Relaxed structures: P-3m1 CaI2(0001) on P42/mnm SnO2(110)

6 cells of CaI2(0001) on 5 of SnO2(110), with [11-20] along [1-1-2]; the film is strained by +4.9% and −1.3% in the plane and −1.9% along its normal. The learned potential PET-MAD placed the film on the substrate, for up to three pairs of terminations. DFT then relaxed up to 6 Å on each side of the interface, with the rest of the substrate held and the rest of the film rigid, and the same atoms of each slab alone.

The interface (18 Ca, 36 I, 120 O and 60 Sn atoms), relaxed in r2SCAN+rVV10:
234
Lattice="-6.4097 6.7203 0 -9.6145 -6.7203 0 0 0 53.76" pbc="T T F"
O -12.82 0 7.282
O -9.616 0 7.282
O -6.411 0 7.282
O -3.206 0 7.282
O -0.001 0 7.282
Sn -14.422 -0.004 8.447
Sn -11.217 -0.004 8.447
Sn -8.012 -0.004 8.447
Sn -4.808 -0.004 8.447
Sn -1.603 -0.004 8.447
O -11.217 -4.609 8.455
O -8.012 -4.609 8.455
O -11.218 -2.12 8.453
O -8.013 -2.12 8.453
O -4.808 -2.12 8.453
O -11.217 2.111 8.455
O -8.012 2.111 8.455
O -4.807 2.111 8.455
O -8.013 4.6 8.453
O -4.808 4.6 8.453
Sn -9.616 -3.365 8.718
Sn -6.411 -3.365 8.718
Sn -9.616 3.356 8.718
Sn -6.411 3.356 8.718
Sn -3.206 3.356 8.718
O -12.818 -0.004 9.895
O -9.613 -0.004 9.895
O -6.408 -0.004 9.895
O -3.203 -0.004 9.895
O -6.408 6.716 9.895
O -9.615 -3.361 10.711
O -6.41 -3.361 10.711
O -9.615 3.359 10.711
O -6.41 3.359 10.711
O -3.205 3.359 10.711
Sn -12.819 -0.002 11.941
Sn -9.615 -0.002 11.941
Sn -6.41 -0.002 11.941
Sn -3.205 -0.002 11.941
Sn -6.41 6.718 11.941
O -8.012 -5.407 11.988
Sn -11.217 -3.362 12.031
Sn -8.012 -3.362 12.031
O -14.422 -1.317 11.989
O -11.217 -1.317 11.989
O -8.012 -1.317 11.989
O -4.807 -1.317 11.989
O -11.217 1.313 11.988
O -8.012 1.313 11.988
O -4.807 1.313 11.988
O -1.602 1.313 11.988
Sn -11.217 3.358 12.031
Sn -8.012 3.358 12.031
Sn -4.808 3.358 12.031
O -8.012 5.403 11.989
O -9.614 -3.36 13.287
O -6.41 -3.36 13.287
O -9.614 3.36 13.287
O -6.41 3.36 13.287
O -3.205 3.36 13.287
O -12.819 0 14.035
O -9.614 0 14.035
O -6.41 0 14.035
O -3.205 0 14.035
O 0 0 14.035
O -11.217 -4.666 15.341
O -8.012 -4.666 15.341
Sn -9.614 -3.36 15.341
Sn -6.41 -3.36 15.341
O -11.217 -2.054 15.341
O -8.012 -2.054 15.341
O -4.807 -2.054 15.341
Sn -14.422 0 15.341
Sn -11.217 0 15.341
Sn -8.012 0 15.341
Sn -4.807 0 15.341
Sn -1.602 0 15.341
O -11.217 2.054 15.341
O -8.012 2.054 15.341
O -4.807 2.054 15.341
Sn -9.614 3.36 15.341
Sn -6.41 3.36 15.341
Sn -3.205 3.36 15.341
O -8.012 4.666 15.341
O -4.807 4.666 15.341
O -12.819 0 16.648
O -9.614 0 16.648
O -6.41 0 16.648
O -3.205 0 16.648
O 0 0 16.648
O -9.614 -3.36 17.395
O -6.41 -3.36 17.395
O -9.614 3.36 17.395
O -6.41 3.36 17.395
O -3.205 3.36 17.395
O -8.012 -5.414 18.702
Sn -11.217 -3.36 18.702
Sn -8.012 -3.36 18.702
Sn -4.807 -3.36 18.702
O -14.422 -1.306 18.702
O -11.217 -1.306 18.702
O -8.012 -1.306 18.702
O -4.807 -1.306 18.702
Sn -12.819 0 18.702
Sn -9.614 0 18.702
Sn -6.41 0 18.702
Sn -3.205 0 18.702
Sn 0 0 18.702
O -11.217 1.306 18.702
O -8.012 1.306 18.702
O -4.807 1.306 18.702
O -1.602 1.306 18.702
Sn -8.012 3.36 18.702
Sn -4.807 3.36 18.702
O -8.012 5.414 18.702
O -9.614 -3.36 20.008
O -6.41 -3.36 20.008
O -9.614 3.36 20.008
O -6.41 3.36 20.008
O -3.205 3.36 20.008
O -12.819 0 20.756
O -9.614 0 20.756
O -6.41 0 20.756
O -3.205 0 20.756
O 0 0 20.756
O -8.012 -4.677 22.049
Sn -14.421 0.001 22.017
Sn -11.217 0.001 22.023
Sn -8.015 0 22.019
Sn -4.804 0.001 22.019
Sn -1.603 -0.001 22.02
O -11.216 2.044 22.049
O -8.013 4.677 22.049
O -11.221 -4.678 22.052
Sn -12.819 -3.357 22.094
Sn -9.616 -3.363 22.09
Sn -6.408 -3.36 22.094
O -11.216 -2.042 22.053
O -8.014 -2.044 22.059
O -4.806 -2.043 22.054
O -8.012 2.044 22.058
O -4.805 2.045 22.059
Sn -9.615 3.36 22.1
Sn -6.41 3.362 22.096
O -4.806 4.678 22.051
O -12.823 0.007 23.35
O -6.408 -0.001 23.331
O -6.407 6.715 23.345
O -9.621 0.008 23.351
O -3.197 -0.011 23.351
O -9.62 -3.383 24.125
O -6.401 -3.376 24.13
O -12.816 -3.342 24.135
O -9.616 3.364 24.142
O -6.412 3.385 24.134
Sn -12.824 0.008 25.344
Sn -9.617 -0.006 25.35
Sn -6.408 0.005 25.317
Sn -3.2 0.001 25.35
Sn -6.407 6.715 25.335
Sn -8.019 -3.349 25.546
O -8.004 -1.249 25.5
O -4.805 1.252 25.497
O -8.02 -5.466 25.584
Sn -11.219 -3.357 25.566
Sn -4.807 -3.356 25.585
O -14.42 -1.253 25.593
O -11.231 -1.249 25.554
O -4.809 -1.246 25.583
O -8.013 1.248 25.563
O -11.219 1.25 25.608
O -1.59 1.25 25.572
Sn -8.009 3.354 25.577
Sn -4.798 3.351 25.565
O -8.005 5.469 25.602
O -9.615 -3.267 26.727
O -6.433 -3.33 26.733
O -6.393 3.296 26.737
O -3.199 3.297 26.749
O -9.609 3.363 26.756
I -8.567 -0.374 29.089
I -4.204 0.543 29.1
I -9.477 -5.11 29.248
I -12.805 -1.306 29.254
I -11.548 2.913 29.481
I -7.475 4.221 29.463
Ca -12.051 -4.086 30.677
Ca -6.721 1.531 30.835
Ca -7.763 -3.028 30.854
Ca -10.964 0.384 31.126
Ca -3.502 -1.87 31.21
Ca -15.253 -0.747 31.205
I -10.271 -2.308 32.591
I -4.822 3.276 32.627
I -6.132 -1.014 32.651
I -1.794 0.214 32.752
I -13.474 1.232 32.817
I -9.078 2.209 32.813
I -9.552 -4.723 36.13
I -5.279 -3.603 36.13
I -12.757 -1.363 36.13
I -8.483 -0.242 36.13
I -4.21 0.878 36.13
I -7.415 4.238 36.13
Ca -12.045 -3.95 37.871
Ca -7.772 -2.83 37.871
Ca -3.499 -1.71 37.871
Ca -15.25 -0.59 37.871
Ca -10.977 0.53 37.871
Ca -6.704 1.65 37.871
I -10.266 -2.057 39.611
I -5.993 -0.937 39.611
I -1.72 0.183 39.611
I -13.471 1.303 39.611
I -9.198 2.423 39.611
I -4.925 3.543 39.611
I -9.524 -4.515 42.972
I -5.251 -3.395 42.972
I -12.729 -1.154 42.972
I -8.456 -0.035 42.972
I -4.183 1.086 42.972
I -7.387 4.446 42.972
Ca -12.016 -3.733 44.715
Ca -7.743 -2.613 44.715
Ca -3.47 -1.493 44.715
Ca -15.221 -0.373 44.715
Ca -10.947 0.747 44.715
Ca -6.674 1.867 44.715
I -10.239 -1.83 46.448
I -5.966 -0.71 46.448
I -1.693 0.41 46.448
I -13.444 1.53 46.448
I -9.171 2.65 46.448
I -4.897 3.77 46.448

The strained slab of P-3m1 CaI2(0001) alone (18 Ca and 36 I atoms), relaxed in r2SCAN+rVV10:
54
Lattice="-6.4097 6.7203 0 -9.6145 -6.7203 0 0 0 30.24" pbc="T T F"
I -9.533 -4.909 6.549
I -8.466 -0.428 6.549
I -4.191 0.691 6.547
I -12.743 -1.553 6.552
I -11.669 2.933 6.553
I -7.396 4.055 6.554
Ca -12.029 -4.127 8.279
Ca -7.753 -3.01 8.285
Ca -3.481 -1.89 8.286
Ca -15.232 -0.767 8.283
Ca -10.957 0.348 8.283
Ca -6.684 1.471 8.278
I -10.251 -2.228 10.021
I -5.976 -1.107 10.02
I -1.704 0.016 10.021
I -13.453 1.132 10.023
I -9.178 2.248 10.02
I -4.909 3.376 10.018
I -9.562 -4.7 13.374
I -5.289 -3.58 13.374
I -12.767 -1.34 13.374
I -8.494 -0.22 13.374
I -4.221 0.9 13.374
I -7.426 4.26 13.374
Ca -12.056 -3.928 15.115
Ca -7.782 -2.808 15.115
Ca -3.509 -1.688 15.115
Ca -15.26 -0.568 15.115
Ca -10.987 0.552 15.115
Ca -6.714 1.672 15.115
I -10.276 -2.035 16.856
I -6.003 -0.915 16.856
I -1.73 0.205 16.856
I -13.481 1.325 16.856
I -9.208 2.445 16.856
I -4.935 3.565 16.856
I -9.534 -4.493 20.217
I -5.261 -3.372 20.217
I -12.739 -1.132 20.217
I -8.466 -0.012 20.217
I -4.193 1.108 20.217
I -7.398 4.468 20.217
Ca -12.026 -3.711 21.959
Ca -7.753 -2.591 21.959
Ca -3.48 -1.471 21.959
Ca -15.231 -0.351 21.959
Ca -10.958 0.769 21.959
Ca -6.685 1.889 21.959
I -10.249 -1.808 23.693
I -5.976 -0.688 23.693
I -1.703 0.432 23.693
I -13.454 1.552 23.693
I -9.181 2.672 23.693
I -4.908 3.792 23.693
